Relaxed crystal structures

K2Pb2O3 (I213), relaxed in PBE:
{"group": "I2_13", "cell": {"a": 8.63}, "sites": [["K", "8a", 0.0233, 0.0233, 0.0233], ["Pb", "8a", 0.2544, 0.2544, 0.2544], ["O", "12b", 0.2888, 0, 0.25]]}

KAuO2 (Cmcm), relaxed in PBE:
{"group": "Cmcm", "cell": {"a": 6.46, "b": 9.027, "c": 5.908}, "sites": [["K", "4c", 0.5, 0.1538, 0.25], ["Au", "4a", 0, 0, 0], ["O", "8g", 0.2015, -0.0546, 0.25]]}

KAuO2 (Cmcm), relaxed in PBE:
{"group": "Cmcm", "cell": {"a": 4.527, "b": 12.001, "c": 6.068}, "sites": [["K", "4c", 0.5, 0.2026, 0.25], ["Au", "4c", 0, -0.0025, 0.25], ["O", "8f", 0, 0.1118, 0.0049]]}

K2HgO2 (I4/mmm), relaxed in PBE:
{"group": "I4/mmm", "cell": {"a": 3.996, "c": 14.072}, "sites": [["K", "4e", 0, 0, 0.331], ["Hg", "2a", 0, 0, 0], ["O", "4e", 0, 0, 0.1411]]}

K2PbO3 (Cmc21), relaxed in PBE:
{"group": "Cmc2_1", "cell": {"a": 10.835, "b": 7.076, "c": 6.096}, "sites": [["K", "8b", 0.1621, 0.6361, 0.245], ["Pb", "4a", 0, 0.0983, 0.2816], ["O", "8b", 0.1327, 0.0368, 0.0156], ["O", "4a", 0, 0.3735, 0.3897]]}

KMnO4 (I41/a), relaxed in PBE:
{"group": "I4_1/a", "origin": 2, "cell": {"a": 5.52, "c": 13.54}, "sites": [["K", "4b", 0, 0.25, 0.625], ["Mn", "4a", 0, 0.25, 0.125], ["O", "16f", 0.0801, 0.0243, 0.1932]]}

KMnO4 (I-42m), relaxed in PBE:
{"group": "I-42m", "cell": {"a": 5.698, "c": 7.111}, "sites": [["K", "2a", 0, 0, 0], ["Mn", "2b", 0, 0, 0.5], ["O", "8i", 0.1627, 0.1627, 0.3681]]}

KMnO4 (P-4), relaxed in PBE:
{"group": "P-4", "cell": {"a": 5.58, "c": 10.362}, "sites": [["K", "1c", 0.5, 0.5, 0], ["K", "2g", 0, 0.5, 0.3271], ["Mn", "1a", 0, 0, 0], ["Mn", "2g", 0, 0.5, 0.6787], ["O", "4h", 0.093, 0.7815, 0.0889], ["O", "4h", 0.6136, 0.791, 0.2327], ["O", "4h", 0.7036, 0.1157, 0.4121]]}

K2CdO2 (I4/mmm), relaxed in PBE:
{"group": "I4/mmm", "cell": {"a": 3.971, "c": 14.195}, "sites": [["K", "4e", 0, 0, 0.3287], ["Cd", "2a", 0, 0, 0], ["O", "4e", 0, 0, 0.139]]}

K4PbO4 (P-1), relaxed in PBE:
{"group": "P-1", "cell": {"a": 6.864, "b": 6.791, "c": 11.382, "alpha": 117.6, "beta": 112.49, "gamma": 62.19}, "sites": [["K", "2i", 0.2074, 0.4099, 0.1317], ["K", "2i", 0.4138, 0.8129, 0.0956], ["K", "2i", 0.8969, 0.7443, 0.3527], ["K", "2i", 0.5682, 0.6915, 0.4932], ["Pb", "2i", 0.8554, 0.1747, 0.2507], ["O", "2i", 0.1623, 0.2011, 0.2733], ["O", "2i", 0.6023, 0.4692, 0.1954], ["O", "2i", 0.8401, 0.8351, 0.124], ["O", "2i", 0.7831, 0.2273, 0.4302]]}

K4PbO4 (P-1), relaxed in PBE:
{"group": "P-1", "cell": {"a": 6.66, "b": 6.682, "c": 10.15, "alpha": 85.09, "beta": 70.32, "gamma": 67.9}, "sites": [["K", "2i", 0.2867, 0.73, 0.8203], ["K", "2i", 0.271, 0.2432, -0.0141], ["K", "2i", 0.4537, 0.2662, 0.565], ["K", "2i", 0.9443, 0.7632, 0.6043], ["Pb", "2i", 0.8992, 0.2792, 0.757], ["O", "2i", 0.1775, 0.0231, 0.6236], ["O", "2i", 0.6989, 0.4727, 0.6355], ["O", "2i", 0.0576, 0.4731, 0.804], ["O", "2i", 0.7186, 0.149, 0.9293]]}
